Relaxed surfaces of LuMoO4 (C2/c)

Miller indices refer to the conventional cell with roughly a = 6.9 Å, b = 10.9 Å, c = 5.1 Å, beta = 131.1°. A slab's termination, or an adsorbate's site, needn't be the most stable one. Unless it was free, the lattice is the bulk crystal's, which may come from another functional.

A (010) slab with CO added as an adsorbate (1 C, 8 Lu, 8 Mo and 33 O atoms), relaxed in r2SCAN+rVV10 with the first 30 atoms held:
50
Lattice="5.1693 0 0 0.9197 9.9822 0 0 0 25.1368" pbc="T T F"
O 1.16 0.198 6.348
O 1.62 5.189 6.348
O 4.249 2.307 6.357
O 4.709 7.298 6.357
Lu 2.932 3.747 7.342
Lu 3.392 8.738 7.342
Mo 0.121 1.248 7.393
Mo 0.581 6.239 7.393
O 3.931 0.15 8.167
O 1.472 2.355 8.169
O 4.391 5.141 8.167
O 1.932 7.346 8.169
O 4.105 2.695 9.016
O 1.742 4.81 9.006
O 4.564 7.686 9.016
O 2.201 9.802 9.006
Mo 0.346 3.745 9.711
Mo 0.805 8.737 9.711
Lu 2.699 1.252 10.037
Lu 3.159 6.243 10.037
O 4.389 0.052 10.845
O 1.011 2.451 10.849
O 4.849 5.043 10.845
O 1.471 7.442 10.849
O 1.803 0.047 11.788
O 3.595 2.447 11.792
O 2.263 5.039 11.788
O 4.054 7.438 11.792
Lu 0.115 1.247 12.599
Lu 0.575 6.238 12.599
Mo 2.866 3.698 12.93
Mo 3.455 8.789 12.955
O 1.326 2.862 13.524
O 5.043 9.578 13.487
O 4.235 4.832 13.652
O 2.103 7.588 13.651
O 3.918 2.271 14.348
O 1.59 0.138 14.5
O 4.561 7.26 14.54
O 1.775 5.162 14.584
Mo 3.163 6.232 15.237
Lu 0.995 8.787 15.205
Lu 5.324 3.624 15.254
Mo 2.863 1.353 15.789
O 1.402 2.258 16.336
O 4.045 5.146 16.302
O 2.295 7.323 16.307
O 4.698 9.883 16.331
C 3.723 2.252 17.395
O 4.062 2.63 18.426

A (010) slab with CO added as an adsorbate (1 C, 8 Lu, 8 Mo and 33 O atoms), relaxed in r2SCAN+rVV10 with the first 30 atoms held:
50
Lattice="5.1693 0 0 0.9197 9.9822 0 0 0 25.1368" pbc="T T F"
O 1.16 0.198 6.348
O 1.62 5.189 6.348
O 4.249 2.307 6.357
O 4.709 7.298 6.357
Lu 2.932 3.747 7.342
Lu 3.392 8.738 7.342
Mo 0.121 1.248 7.393
Mo 0.581 6.239 7.393
O 3.931 0.15 8.167
O 1.472 2.355 8.169
O 4.391 5.141 8.167
O 1.932 7.346 8.169
O 4.105 2.695 9.016
O 1.742 4.81 9.006
O 4.564 7.686 9.016
O 2.201 9.802 9.006
Mo 0.346 3.745 9.711
Mo 0.805 8.737 9.711
Lu 2.699 1.252 10.037
Lu 3.159 6.243 10.037
O 4.389 0.052 10.845
O 1.011 2.451 10.849
O 4.849 5.043 10.845
O 1.471 7.442 10.849
O 1.803 0.047 11.788
O 3.595 2.447 11.792
O 2.263 5.039 11.788
O 4.054 7.438 11.792
Lu 0.115 1.247 12.599
Lu 0.575 6.238 12.599
Mo 2.904 3.725 12.916
Mo 3.389 8.721 12.942
O 4.288 4.879 13.641
O 1.561 2.594 13.652
O 2.065 7.625 13.711
O 4.773 9.83 13.657
O 4.024 2.45 14.332
O 4.632 7.331 14.322
O 1.37 0.093 14.548
O 1.713 5.122 14.461
Mo 3.281 6.083 15.061
Mo 2.71 1.305 15.204
Lu 0.353 3.668 15.314
Lu 5.835 8.784 15.39
O 4 0.628 16.221
O 4.089 4.955 16.244
O 1.687 2.301 16.31
C 3.334 7.514 16.485
O 2.046 7.429 16.583
O 4.144 8.271 17.008

A (010) slab with CO added as an adsorbate (1 C, 8 Lu, 8 Mo and 33 O atoms), relaxed in r2SCAN+rVV10 with the first 30 atoms held:
50
Lattice="5.1693 0 0 0.9197 9.9822 0 0 0 25.1368" pbc="T T F"
O 1.16 0.198 6.348
O 1.62 5.189 6.348
O 4.249 2.307 6.357
O 4.709 7.298 6.357
Lu 2.932 3.747 7.342
Lu 3.392 8.738 7.342
Mo 0.121 1.248 7.393
Mo 0.581 6.239 7.393
O 3.931 0.15 8.167
O 1.472 2.355 8.169
O 4.391 5.141 8.167
O 1.932 7.346 8.169
O 4.105 2.695 9.016
O 1.742 4.81 9.006
O 4.564 7.686 9.016
O 2.201 9.802 9.006
Mo 0.346 3.745 9.711
Mo 0.805 8.737 9.711
Lu 2.699 1.252 10.037
Lu 3.159 6.243 10.037
O 4.389 0.052 10.845
O 1.011 2.451 10.849
O 4.849 5.043 10.845
O 1.471 7.442 10.849
O 1.803 0.047 11.788
O 3.595 2.447 11.792
O 2.263 5.039 11.788
O 4.054 7.438 11.792
Lu 0.115 1.247 12.599
Lu 0.575 6.238 12.599
Mo 2.919 3.745 12.923
Mo 3.39 8.735 12.929
O 1.515 2.681 13.621
O 4.312 4.817 13.632
O 1.994 7.675 13.639
O 4.783 9.799 13.633
O 1.323 0.153 14.435
O 1.808 5.116 14.432
O 4.046 2.349 14.49
O 4.527 7.34 14.479
Mo 2.668 1.253 15.214
Mo 3.17 6.222 15.221
Lu 5.511 3.758 15.29
Lu 0.821 8.747 15.338
O 3.612 0.13 16.281
O 1.631 2.305 16.28
O 4.203 5.184 16.291
O 2.067 7.181 16.276
C 1.802 9.673 17.613
O 2.094 9.959 18.658

A (010) slab with CO added as an adsorbate (1 C, 8 Lu, 8 Mo and 33 O atoms), relaxed in r2SCAN+rVV10 with the first 30 atoms held:
50
Lattice="5.1693 0 0 0.9197 9.9822 0 0 0 25.1368" pbc="T T F"
O 1.16 0.198 6.348
O 1.62 5.189 6.348
O 4.249 2.307 6.357
O 4.709 7.298 6.357
Lu 2.932 3.747 7.342
Lu 3.392 8.738 7.342
Mo 0.121 1.248 7.393
Mo 0.581 6.239 7.393
O 3.931 0.15 8.167
O 1.472 2.355 8.169
O 4.391 5.141 8.167
O 1.932 7.346 8.169
O 4.105 2.695 9.016
O 1.742 4.81 9.006
O 4.564 7.686 9.016
O 2.201 9.802 9.006
Mo 0.346 3.745 9.711
Mo 0.805 8.737 9.711
Lu 2.699 1.252 10.037
Lu 3.159 6.243 10.037
O 4.389 0.052 10.845
O 1.011 2.451 10.849
O 4.849 5.043 10.845
O 1.471 7.442 10.849
O 1.803 0.047 11.788
O 3.595 2.447 11.792
O 2.263 5.039 11.788
O 4.054 7.438 11.792
Lu 0.115 1.247 12.599
Lu 0.575 6.238 12.599
Mo 2.949 3.773 12.924
Mo 3.439 8.67 12.997
O 4.396 4.786 13.533
O 1.71 8.002 13.556
O 1.513 2.778 13.675
O 3.705 0.026 13.775
O 1.826 5.358 14.35
O 4.656 7.441 14.266
O 1.182 0.404 14.645
O 3.938 2.524 14.608
Mo 2.925 6.888 14.864
Mo 2.571 1.442 15.3
Lu 5.525 4.052 15.312
Lu 5.741 8.906 15.455
O 4.012 5.583 16.072
O 2.486 7.998 16.129
O 1.682 2.556 16.333
O 3.486 0.426 16.405
C 5.16 6.024 16.673
O 5.221 7.245 16.917

A (010) slab with CO added as an adsorbate (1 C, 8 Lu, 8 Mo and 33 O atoms), relaxed in r2SCAN+rVV10 with the first 30 atoms held:
50
Lattice="5.1693 0 0 0.9197 9.9822 0 0 0 25.1368" pbc="T T F"
O 1.16 0.198 6.348
O 1.62 5.189 6.348
O 4.249 2.307 6.357
O 4.709 7.298 6.357
Lu 2.932 3.747 7.342
Lu 3.392 8.738 7.342
Mo 0.121 1.248 7.393
Mo 0.581 6.239 7.393
O 3.931 0.15 8.167
O 1.472 2.355 8.169
O 4.391 5.141 8.167
O 1.932 7.346 8.169
O 4.105 2.695 9.016
O 1.742 4.81 9.006
O 4.564 7.686 9.016
O 2.201 9.802 9.006
Mo 0.346 3.745 9.711
Mo 0.805 8.737 9.711
Lu 2.699 1.252 10.037
Lu 3.159 6.243 10.037
O 4.389 0.052 10.845
O 1.011 2.451 10.849
O 4.849 5.043 10.845
O 1.471 7.442 10.849
O 1.803 0.047 11.788
O 3.595 2.447 11.792
O 2.263 5.039 11.788
O 4.054 7.438 11.792
Lu 0.115 1.247 12.599
Lu 0.575 6.238 12.599
Mo 2.956 3.777 12.941
Mo 3.357 8.699 12.948
O 1.798 7.83 13.496
O 1.587 2.665 13.65
O 4.439 4.728 13.698
O 4.726 9.865 13.661
O 1.994 5.149 14.35
O 4.358 7.415 14.288
O 1.373 0.121 14.553
O 4.084 2.316 14.572
Mo 2.779 1.149 15.246
Lu 0.54 3.868 15.328
Lu 5.944 8.452 15.309
Mo 3.382 6.098 15.463
O 5.163 5.915 16.053
O 3.682 0.075 16.295
O 1.816 2.216 16.264
O 2.434 7.401 16.272
C 3.323 4.521 16.824
O 4.012 3.722 17.339

A (010) slab (8 Lu, 8 Mo and 32 O atoms), relaxed in r2SCAN+rVV10 with the first 30 atoms held:
48
Lattice="5.1693 0 0 0.9197 9.9822 0 0 0 25.1368" pbc="T T F"
O 1.16 0.198 6.348
O 1.62 5.189 6.348
O 4.249 2.307 6.357
O 4.709 7.298 6.357
Lu 2.932 3.747 7.342
Lu 3.392 8.738 7.342
Mo 0.121 1.248 7.393
Mo 0.581 6.239 7.393
O 3.931 0.15 8.167
O 1.472 2.355 8.169
O 4.391 5.141 8.167
O 1.932 7.346 8.169
O 4.105 2.695 9.016
O 1.742 4.81 9.006
O 4.564 7.686 9.016
O 2.201 9.802 9.006
Mo 0.346 3.745 9.711
Mo 0.805 8.737 9.711
Lu 2.699 1.252 10.037
Lu 3.159 6.243 10.037
O 4.389 0.052 10.845
O 1.011 2.451 10.849
O 4.849 5.043 10.845
O 1.471 7.442 10.849
O 1.803 0.047 11.788
O 3.595 2.447 11.792
O 2.263 5.039 11.788
O 4.054 7.438 11.792
Lu 0.115 1.247 12.599
Lu 0.575 6.238 12.599
Mo 2.926 3.744 12.926
Mo 3.391 8.736 12.926
O 1.527 2.681 13.627
O 4.333 4.798 13.624
O 1.995 7.669 13.631
O 4.803 9.785 13.618
O 1.346 0.144 14.471
O 4.051 2.349 14.472
O 1.798 5.136 14.465
O 4.512 7.342 14.467
Mo 2.695 1.249 15.245
Mo 3.153 6.241 15.242
Lu 5.512 3.745 15.295
Lu 5.971 8.73 15.294
O 3.736 0.186 16.278
O 1.66 2.309 16.287
O 4.199 5.192 16.282
O 2.111 7.284 16.29

A (010) slab with H2O added as an adsorbate (2 H, 8 Lu, 8 Mo and 33 O atoms), relaxed in r2SCAN+rVV10 with the first 30 atoms held:
51
Lattice="5.1693 0 0 0.9197 9.9822 0 0 0 25.1368" pbc="T T F"
O 1.16 0.198 6.348
O 1.62 5.189 6.348
O 4.249 2.307 6.357
O 4.709 7.298 6.357
Lu 2.932 3.747 7.342
Lu 3.392 8.738 7.342
Mo 0.121 1.248 7.393
Mo 0.581 6.239 7.393
O 3.931 0.15 8.167
O 1.472 2.355 8.169
O 4.391 5.141 8.167
O 1.932 7.346 8.169
O 4.105 2.695 9.016
O 1.742 4.81 9.006
O 4.564 7.686 9.016
O 2.201 9.802 9.006
Mo 0.346 3.745 9.711
Mo 0.805 8.737 9.711
Lu 2.699 1.252 10.037
Lu 3.159 6.243 10.037
O 4.389 0.052 10.845
O 1.011 2.451 10.849
O 4.849 5.043 10.845
O 1.471 7.442 10.849
O 1.803 0.047 11.788
O 3.595 2.447 11.792
O 2.263 5.039 11.788
O 4.054 7.438 11.792
Lu 0.115 1.247 12.599
Lu 0.575 6.238 12.599
Mo 2.933 3.743 12.927
Mo 3.394 8.733 12.925
O 4.316 4.809 13.644
O 1.997 7.66 13.629
O 4.801 9.803 13.625
O 1.557 2.663 13.651
O 4.099 2.343 14.394
O 4.494 7.374 14.44
O 1.363 0.141 14.494
O 1.781 5.135 14.491
Mo 2.748 1.254 15.175
Mo 3.134 6.259 15.217
Lu 0.804 8.725 15.287
Lu 5.485 3.713 15.384
O 3.835 0.26 16.284
O 1.82 2.352 16.285
O 4.224 5.305 16.275
O 2.119 7.317 16.289
H 4.499 1.832 17.329
O 4.523 2.808 17.326
H 3.602 3.075 17.465

A (010) slab with H2O added as an adsorbate (2 H, 8 Lu, 8 Mo and 33 O atoms), relaxed in r2SCAN+rVV10 with the first 30 atoms held:
51
Lattice="5.1693 0 0 0.9197 9.9822 0 0 0 25.1368" pbc="T T F"
O 1.16 0.198 6.348
O 1.62 5.189 6.348
O 4.249 2.307 6.357
O 4.709 7.298 6.357
Lu 2.932 3.747 7.342
Lu 3.392 8.738 7.342
Mo 0.121 1.248 7.393
Mo 0.581 6.239 7.393
O 3.931 0.15 8.167
O 1.472 2.355 8.169
O 4.391 5.141 8.167
O 1.932 7.346 8.169
O 4.105 2.695 9.016
O 1.742 4.81 9.006
O 4.564 7.686 9.016
O 2.201 9.802 9.006
Mo 0.346 3.745 9.711
Mo 0.805 8.737 9.711
Lu 2.699 1.252 10.037
Lu 3.159 6.243 10.037
O 4.389 0.052 10.845
O 1.011 2.451 10.849
O 4.849 5.043 10.845
O 1.471 7.442 10.849
O 1.803 0.047 11.788
O 3.595 2.447 11.792
O 2.263 5.039 11.788
O 4.054 7.438 11.792
Lu 0.115 1.247 12.599
Lu 0.575 6.238 12.599
Mo 2.951 3.733 12.912
Mo 3.331 8.809 13.015
O 1.507 2.672 13.496
O 5.035 9.522 13.581
O 4.371 4.739 13.661
O 2.148 7.448 13.766
O 1.174 0.062 14.307
O 4.056 2.181 14.393
O 1.952 4.933 14.591
O 4.668 7.092 14.644
Mo 2.861 0.728 14.925
Lu 0.491 3.383 15.277
Mo 3.326 6.002 15.299
Lu 0.99 8.534 15.382
O 1.783 1.909 16.072
O 4.407 9.645 16.191
O 4.24 4.887 16.313
O 2.388 7.015 16.389
H 1.122 0.609 16.978
O 1.807 9.654 17.242
H 2.658 9.284 17.515

A (010) slab with CO added as an adsorbate (1 C, 8 Lu, 8 Mo and 33 O atoms), relaxed in HSE06+D4 with the first 30 atoms held:
50
Lattice="5.1693 0 0 0.9197 9.9822 0 0 0 25.1368" pbc="T T F"
O 1.16 0.198 6.348
O 1.62 5.189 6.348
O 4.249 2.307 6.357
O 4.709 7.298 6.357
Lu 2.932 3.747 7.342
Lu 3.392 8.738 7.342
Mo 0.121 1.248 7.393
Mo 0.581 6.239 7.393
O 3.931 0.15 8.167
O 1.472 2.355 8.169
O 4.391 5.141 8.167
O 1.932 7.346 8.169
O 4.105 2.695 9.016
O 1.742 4.81 9.006
O 4.564 7.686 9.016
O 2.201 9.802 9.006
Mo 0.346 3.745 9.711
Mo 0.805 8.737 9.711
Lu 2.699 1.252 10.037
Lu 3.159 6.243 10.037
O 4.389 0.052 10.845
O 1.011 2.451 10.849
O 4.849 5.043 10.845
O 1.471 7.442 10.849
O 1.803 0.047 11.788
O 3.595 2.447 11.792
O 2.263 5.039 11.788
O 4.054 7.438 11.792
Lu 0.115 1.247 12.599
Lu 0.575 6.238 12.599
Mo 2.92 3.745 12.905
Mo 3.39 8.736 12.906
O 1.532 2.695 13.602
O 4.315 4.786 13.605
O 2.007 7.696 13.619
O 4.778 9.77 13.611
O 1.324 0.162 14.432
O 1.814 5.12 14.411
O 4.041 2.343 14.464
O 4.529 7.322 14.468
Mo 2.669 1.257 15.2
Mo 3.169 6.217 15.207
Lu 5.513 3.755 15.276
Lu 0.818 8.742 15.332
O 3.617 0.15 16.255
O 1.647 2.304 16.257
O 4.193 5.178 16.264
O 2.078 7.177 16.252
C 1.792 9.641 17.705
O 2.088 9.906 18.75

A (010) slab with H2O added as an adsorbate (2 H, 8 Lu, 8 Mo and 33 O atoms), relaxed in HSE06+D4 with the first 30 atoms held:
51
Lattice="5.1693 0 0 0.9197 9.9822 0 0 0 25.1368" pbc="T T F"
O 1.16 0.198 6.348
O 1.62 5.189 6.348
O 4.249 2.307 6.357
O 4.709 7.298 6.357
Lu 2.932 3.747 7.342
Lu 3.392 8.738 7.342
Mo 0.121 1.248 7.393
Mo 0.581 6.239 7.393
O 3.931 0.15 8.167
O 1.472 2.355 8.169
O 4.391 5.141 8.167
O 1.932 7.346 8.169
O 4.105 2.695 9.016
O 1.742 4.81 9.006
O 4.564 7.686 9.016
O 2.201 9.802 9.006
Mo 0.346 3.745 9.711
Mo 0.805 8.737 9.711
Lu 2.699 1.252 10.037
Lu 3.159 6.243 10.037
O 4.389 0.052 10.845
O 1.011 2.451 10.849
O 4.849 5.043 10.845
O 1.471 7.442 10.849
O 1.803 0.047 11.788
O 3.595 2.447 11.792
O 2.263 5.039 11.788
O 4.054 7.438 11.792
Lu 0.115 1.247 12.599
Lu 0.575 6.238 12.599
Mo 2.934 3.744 12.907
Mo 3.393 8.73 12.905
O 1.568 2.685 13.632
O 4.305 4.791 13.627
O 1.995 7.694 13.604
O 4.777 9.796 13.605
O 4.096 2.336 14.387
O 4.488 7.378 14.411
O 1.365 0.149 14.471
O 1.78 5.156 14.477
Mo 2.745 1.255 15.157
Mo 3.136 6.267 15.203
Lu 5.969 8.728 15.277
Lu 5.484 3.725 15.38
O 3.814 0.265 16.259
O 1.818 2.338 16.255
O 4.23 5.329 16.255
O 2.119 7.319 16.263
H 4.494 1.84 17.335
O 4.52 2.811 17.332
H 3.607 3.078 17.492
